Relaxed surfaces of TaMnGa4Al2 (P-4m2)

Miller indices refer to the conventional cell with roughly a = 3.8 Å, c = 8.4 Å. A slab's termination, or an adsorbate's site, needn't be the most stable one. Unless it was free, the lattice is the bulk crystal's, which may come from another functional.

A (112) slab with OH added as an adsorbate (Al32Ga64HMn16OTa16, net moment 0.2 μB), relaxed in RPBE with the first 64 atoms held:
130
Lattice="10.9087 0 0 0 20.1868 0 0 0 21.8736" pbc="T T F"
Ga 0.024 8.55 5.807
Ga 5.478 8.55 5.807
Ga 0.024 18.643 5.807
Ga 5.478 18.643 5.807
Ga 5.451 3.507 6.018
Ga 10.905 3.507 6.018
Ga 5.451 13.601 6.018
Ga 10.905 13.601 6.018
Ga 4.005 1.019 6.11
Ga 9.459 1.019 6.11
Ga 4.061 6.033 6.107
Ga 9.515 6.033 6.107
Ga 4.005 11.112 6.11
Ga 9.459 11.112 6.11
Ga 4.061 16.126 6.107
Ga 9.515 16.126 6.107
Al 1.385 1.013 6.23
Al 6.84 1.013 6.23
Al 1.394 6.011 6.184
Al 6.848 6.011 6.184
Al 1.385 11.107 6.23
Al 6.84 11.107 6.23
Al 1.394 16.104 6.184
Al 6.848 16.104 6.184
Mn 2.696 3.441 6.448
Mn 8.151 3.441 6.448
Ta 2.738 8.53 6.361
Ta 8.193 8.53 6.361
Mn 2.696 13.534 6.448
Mn 8.151 13.534 6.448
Ta 2.738 18.624 6.361
Ta 8.193 18.624 6.361
Mn 0.012 2.105 8.482
Mn 5.466 2.105 8.482
Ga 1.34 4.538 8.526
Al 4.103 4.541 8.494
Ga 6.794 4.538 8.526
Al 9.558 4.541 8.494
Ta 0.004 7.129 8.499
Ga 2.737 7.051 8.547
Ta 5.459 7.129 8.499
Ga 8.192 7.051 8.547
Ga 1.354 9.647 8.509
Ga 6.809 9.647 8.509
Al 4.124 9.688 8.495
Al 9.578 9.688 8.495
Mn 0.012 12.199 8.482
Mn 5.466 12.199 8.482
Ga 1.34 14.631 8.526
Al 4.103 14.635 8.494
Ga 6.794 14.631 8.526
Al 9.558 14.635 8.494
Ga 2.737 17.144 8.547
Ga 8.192 17.144 8.547
Ta 0.004 17.222 8.499
Ta 5.459 17.222 8.499
Ga 1.354 19.74 8.509
Ga 6.809 19.74 8.509
Al 4.124 19.782 8.495
Al 9.578 19.782 8.495
Ga 2.75 1.977 8.614
Ga 8.204 1.977 8.614
Ga 2.75 12.071 8.614
Ga 8.204 12.071 8.614
Ga 0.016 10.846 10.744
Ga 0.026 0.741 10.77
Ga 5.481 0.748 10.761
Ga 0.014 5.762 10.825
Ga 5.468 5.767 10.828
Ga 4.069 8.28 10.847
Ga 9.526 8.278 10.845
Ga 5.472 10.839 10.754
Ga 5.466 15.866 10.812
Ga 4.07 18.378 10.838
Ga 9.533 18.365 10.842
Mn 2.742 0.616 10.883
Mn 8.199 0.616 10.882
Al 1.402 3.126 10.878
Al 6.856 3.129 10.88
Ga 4.086 3.171 10.862
Ga 9.54 3.168 10.861
Ta 2.735 5.687 10.875
Ta 8.189 5.687 10.875
Al 1.373 8.274 10.876
Al 6.831 8.276 10.879
Mn 2.731 10.725 10.897
Mn 8.194 10.725 10.89
Al 1.397 13.236 10.907
Al 6.849 13.226 10.869
Ga 4.076 13.269 10.856
Ga 9.529 13.28 10.895
Ga 0.014 15.831 10.897
Ta 2.724 15.782 10.865
Ta 8.194 15.78 10.869
Al 1.376 18.36 10.876
Al 6.837 18.372 10.874
Mn 5.429 9.388 12.929
Mn 10.879 9.375 12.914
Mn 10.88 19.448 12.947
Mn 5.425 19.464 12.921
Ta 0.015 4.28 13.011
Ta 5.469 4.284 13.014
Ta 5.46 14.396 12.987
Al 4.116 1.714 13.143
Al 9.571 1.71 13.143
Al 9.549 11.747 13.109
Al 4.112 11.815 13.136
Al 4.127 6.8 13.193
Al 9.583 6.8 13.19
Ga 1.313 11.712 13.2
Al 4.124 16.91 13.168
Al 9.553 16.925 13.184
Ga 1.284 1.707 13.27
Ga 6.735 1.708 13.272
Ga 1.335 6.774 13.271
Ga 6.797 6.774 13.277
Ga 8.171 9.279 13.348
Ga 6.73 11.805 13.256
Ga 1.346 16.91 13.259
Ga 6.778 16.89 13.251
Ga 2.738 9.264 13.357
Ta 10.898 14.367 13.366
Ga 2.737 19.434 13.353
Ga 8.165 19.434 13.352
Ga 8.128 14.372 13.539
Ga 2.755 4.268 13.57
Ga 8.21 4.265 13.569
Ga 2.811 14.376 13.555
O 0.087 14.183 15.306
H 10.201 14.137 15.857

A (112) slab with OH added as an adsorbate (Al32Ga64HMn16OTa16), relaxed in RPBE with the first 64 atoms held:
130
Lattice="10.9087 0 0 0 20.1868 0 0 0 21.8736" pbc="T T F"
Ga 0.024 8.55 5.807
Ga 5.478 8.55 5.807
Ga 0.024 18.643 5.807
Ga 5.478 18.643 5.807
Ga 5.451 3.507 6.018
Ga 10.905 3.507 6.018
Ga 5.451 13.601 6.018
Ga 10.905 13.601 6.018
Ga 4.005 1.019 6.11
Ga 9.459 1.019 6.11
Ga 4.061 6.033 6.107
Ga 9.515 6.033 6.107
Ga 4.005 11.112 6.11
Ga 9.459 11.112 6.11
Ga 4.061 16.126 6.107
Ga 9.515 16.126 6.107
Al 1.385 1.013 6.23
Al 6.84 1.013 6.23
Al 1.394 6.011 6.184
Al 6.848 6.011 6.184
Al 1.385 11.107 6.23
Al 6.84 11.107 6.23
Al 1.394 16.104 6.184
Al 6.848 16.104 6.184
Mn 2.696 3.441 6.448
Mn 8.151 3.441 6.448
Ta 2.738 8.53 6.361
Ta 8.193 8.53 6.361
Mn 2.696 13.534 6.448
Mn 8.151 13.534 6.448
Ta 2.738 18.624 6.361
Ta 8.193 18.624 6.361
Mn 0.012 2.105 8.482
Mn 5.466 2.105 8.482
Ga 1.34 4.538 8.526
Al 4.103 4.541 8.494
Ga 6.794 4.538 8.526
Al 9.558 4.541 8.494
Ta 0.004 7.129 8.499
Ga 2.737 7.051 8.547
Ta 5.459 7.129 8.499
Ga 8.192 7.051 8.547
Ga 1.354 9.647 8.509
Ga 6.809 9.647 8.509
Al 4.124 9.688 8.495
Al 9.578 9.688 8.495
Mn 0.012 12.199 8.482
Mn 5.466 12.199 8.482
Ga 1.34 14.631 8.526
Al 4.103 14.635 8.494
Ga 6.794 14.631 8.526
Al 9.558 14.635 8.494
Ga 2.737 17.144 8.547
Ga 8.192 17.144 8.547
Ta 0.004 17.222 8.499
Ta 5.459 17.222 8.499
Ga 1.354 19.74 8.509
Ga 6.809 19.74 8.509
Al 4.124 19.782 8.495
Al 9.578 19.782 8.495
Ga 2.75 1.977 8.614
Ga 8.204 1.977 8.614
Ga 2.75 12.071 8.614
Ga 8.204 12.071 8.614
Ga -0.001 0.732 10.748
Ga 5.475 0.737 10.761
Al 1.368 3.122 10.847
Ga 4.108 3.155 10.837
Ga 9.53 3.161 10.846
Ga 0.018 5.767 10.818
Ga 4.077 8.302 10.83
Al 6.847 8.298 10.834
Ga 9.542 8.284 10.836
Ga 0.031 10.847 10.765
Ga 5.486 10.844 10.774
Ga 0.01 15.861 10.827
Ga 5.466 15.855 10.827
Ga 4.064 18.372 10.848
Ga 9.516 18.369 10.846
Mn 2.728 0.63 10.896
Mn 8.18 0.612 10.873
Al 6.867 3.123 10.891
Ta 8.192 5.688 10.866
Ga 5.47 5.774 10.858
Al 1.39 8.282 10.883
Mn 2.75 10.714 10.881
Mn 8.204 10.714 10.867
Al 1.404 13.223 10.883
Al 6.856 13.223 10.883
Ga 4.083 13.261 10.867
Ga 9.54 13.264 10.863
Ta 2.731 15.784 10.877
Ta 8.187 15.781 10.875
Al 1.372 18.369 10.878
Al 6.825 18.366 10.883
Ta 2.751 5.694 10.952
Mn 5.426 9.338 12.927
Mn 10.892 9.375 12.924
Mn 5.411 19.471 12.935
Mn 10.847 19.466 12.923
Ta 10.824 4.272 12.992
Ta 0.014 14.382 13.014
Ta 5.467 14.375 13.015
Al 4.107 1.67 13.132
Al 9.478 1.724 13.132
Ta 5.408 4.316 13.07
Ga 6.836 6.876 13.144
Ga 1.186 1.626 13.24
Ga 1.301 6.777 13.247
Al 9.573 6.821 13.177
Al 4.125 11.806 13.154
Al 9.566 11.817 13.152
Al 4.127 16.896 13.188
Al 9.574 16.904 13.194
Ga 6.703 1.734 13.292
Ga 2.603 3.99 13.342
Al 4.09 6.926 13.263
Ga 8.21 9.358 13.328
Ga 1.278 11.813 13.284
Ga 6.747 11.8 13.284
Ga 1.331 16.874 13.273
Ga 6.789 16.866 13.279
Ga 8.148 19.402 13.349
Ga 2.704 9.368 13.363
Ga 2.708 19.368 13.356
Ga 8.133 4.317 13.621
Ga 2.754 14.361 13.573
Ga 8.208 14.365 13.576
O 4.41 5.638 14.65
H 5.044 5.942 15.323

A (112) slab with OH added as an adsorbate (Al32Ga64HMn16OTa16, net moment 0.2 μB), relaxed in RPBE with the first 64 atoms held:
130
Lattice="10.9087 0 0 0 20.1868 0 0 0 21.8736" pbc="T T F"
Ga 0.024 8.55 5.807
Ga 5.478 8.55 5.807
Ga 0.024 18.643 5.807
Ga 5.478 18.643 5.807
Ga 5.451 3.507 6.018
Ga 10.905 3.507 6.018
Ga 5.451 13.601 6.018
Ga 10.905 13.601 6.018
Ga 4.005 1.019 6.11
Ga 9.459 1.019 6.11
Ga 4.061 6.033 6.107
Ga 9.515 6.033 6.107
Ga 4.005 11.112 6.11
Ga 9.459 11.112 6.11
Ga 4.061 16.126 6.107
Ga 9.515 16.126 6.107
Al 1.385 1.013 6.23
Al 6.84 1.013 6.23
Al 1.394 6.011 6.184
Al 6.848 6.011 6.184
Al 1.385 11.107 6.23
Al 6.84 11.107 6.23
Al 1.394 16.104 6.184
Al 6.848 16.104 6.184
Mn 2.696 3.441 6.448
Mn 8.151 3.441 6.448
Ta 2.738 8.53 6.361
Ta 8.193 8.53 6.361
Mn 2.696 13.534 6.448
Mn 8.151 13.534 6.448
Ta 2.738 18.624 6.361
Ta 8.193 18.624 6.361
Mn 0.012 2.105 8.482
Mn 5.466 2.105 8.482
Ga 1.34 4.538 8.526
Al 4.103 4.541 8.494
Ga 6.794 4.538 8.526
Al 9.558 4.541 8.494
Ta 0.004 7.129 8.499
Ga 2.737 7.051 8.547
Ta 5.459 7.129 8.499
Ga 8.192 7.051 8.547
Ga 1.354 9.647 8.509
Ga 6.809 9.647 8.509
Al 4.124 9.688 8.495
Al 9.578 9.688 8.495
Mn 0.012 12.199 8.482
Mn 5.466 12.199 8.482
Ga 1.34 14.631 8.526
Al 4.103 14.635 8.494
Ga 6.794 14.631 8.526
Al 9.558 14.635 8.494
Ga 2.737 17.144 8.547
Ga 8.192 17.144 8.547
Ta 0.004 17.222 8.499
Ta 5.459 17.222 8.499
Ga 1.354 19.74 8.509
Ga 6.809 19.74 8.509
Al 4.124 19.782 8.495
Al 9.578 19.782 8.495
Ga 2.75 1.977 8.614
Ga 8.204 1.977 8.614
Ga 2.75 12.071 8.614
Ga 8.204 12.071 8.614
Ga 0.036 10.843 10.737
Ga 0.017 0.739 10.754
Ga 5.473 0.74 10.754
Ga 10.901 5.746 10.822
Ga 5.453 5.765 10.835
Al 1.328 8.245 10.849
Ga 9.498 8.27 10.845
Ga 5.468 10.836 10.84
Al 6.848 13.244 10.825
Ga 0.023 15.861 10.823
Ga 5.477 15.869 10.824
Ga 4.072 18.377 10.845
Ga 9.528 18.374 10.843
Mn 2.731 0.615 10.888
Mn 8.191 0.616 10.884
Al 1.386 3.119 10.87
Al 6.839 3.123 10.871
Ga 4.072 3.16 10.855
Ga 9.524 3.159 10.856
Ta 2.721 5.673 10.868
Ta 8.168 5.681 10.874
Ga 4.054 8.265 10.859
Al 6.822 8.271 10.887
Mn 8.201 10.721 10.886
Al 1.404 13.234 10.855
Ga 4.09 13.271 10.863
Ga 9.54 13.273 10.87
Ta 2.746 15.781 10.876
Ta 8.199 15.787 10.868
Al 1.383 18.368 10.878
Al 6.837 18.371 10.879
Mn 2.769 10.701 11.046
Mn 10.814 9.374 12.881
Mn 5.429 19.467 12.924
Mn 10.88 19.466 12.923
Ta 5.45 4.259 13.01
Ta 10.898 4.258 13.008
Mn 5.485 9.328 13.044
Ta 0.044 14.388 13.009
Ta 5.502 14.388 13.003
Al 4.108 1.692 13.131
Al 9.555 1.696 13.135
Al 9.612 11.812 13.145
Al 4.103 6.738 13.208
Al 9.545 6.794 13.194
Ga 1.316 11.797 13.176
Ga 6.881 11.925 13.162
Al 4.146 16.914 13.185
Al 9.6 16.906 13.185
Ga 1.266 1.682 13.252
Ga 6.727 1.688 13.255
Ga 1.289 6.675 13.286
Ga 6.774 6.755 13.29
Ga 2.552 9.042 13.256
Al 4.151 11.895 13.255
Ga 1.357 16.881 13.277
Ga 6.814 16.883 13.276
Ga 8.196 9.328 13.36
Ga 2.729 19.399 13.356
Ga 8.182 19.4 13.352
Ga 2.736 4.212 13.556
Ga 8.188 4.25 13.563
Ga 2.779 14.393 13.565
Ga 8.252 14.409 13.576
O 4.404 10.556 14.533
H 4.946 10.797 15.304
